Relaxed structures from a DFT study of Pt2Si (I4/mmm)

They can include metastable forms and reference structures, such as a clean host or a free molecule. Learned potentials proposed many of the starting structures, and made any amorphous part.

A crystal (Pt2Si), relaxed in rev-vdW-DF2:
3
Lattice="-1.9775 1.9775 3.0038 1.9775 -1.9775 3.0038 1.9775 1.9775 -3.0038" pbc="T T T"
Si 0 0 0
Pt 1.977 0 1.502
Pt 0 1.977 1.502
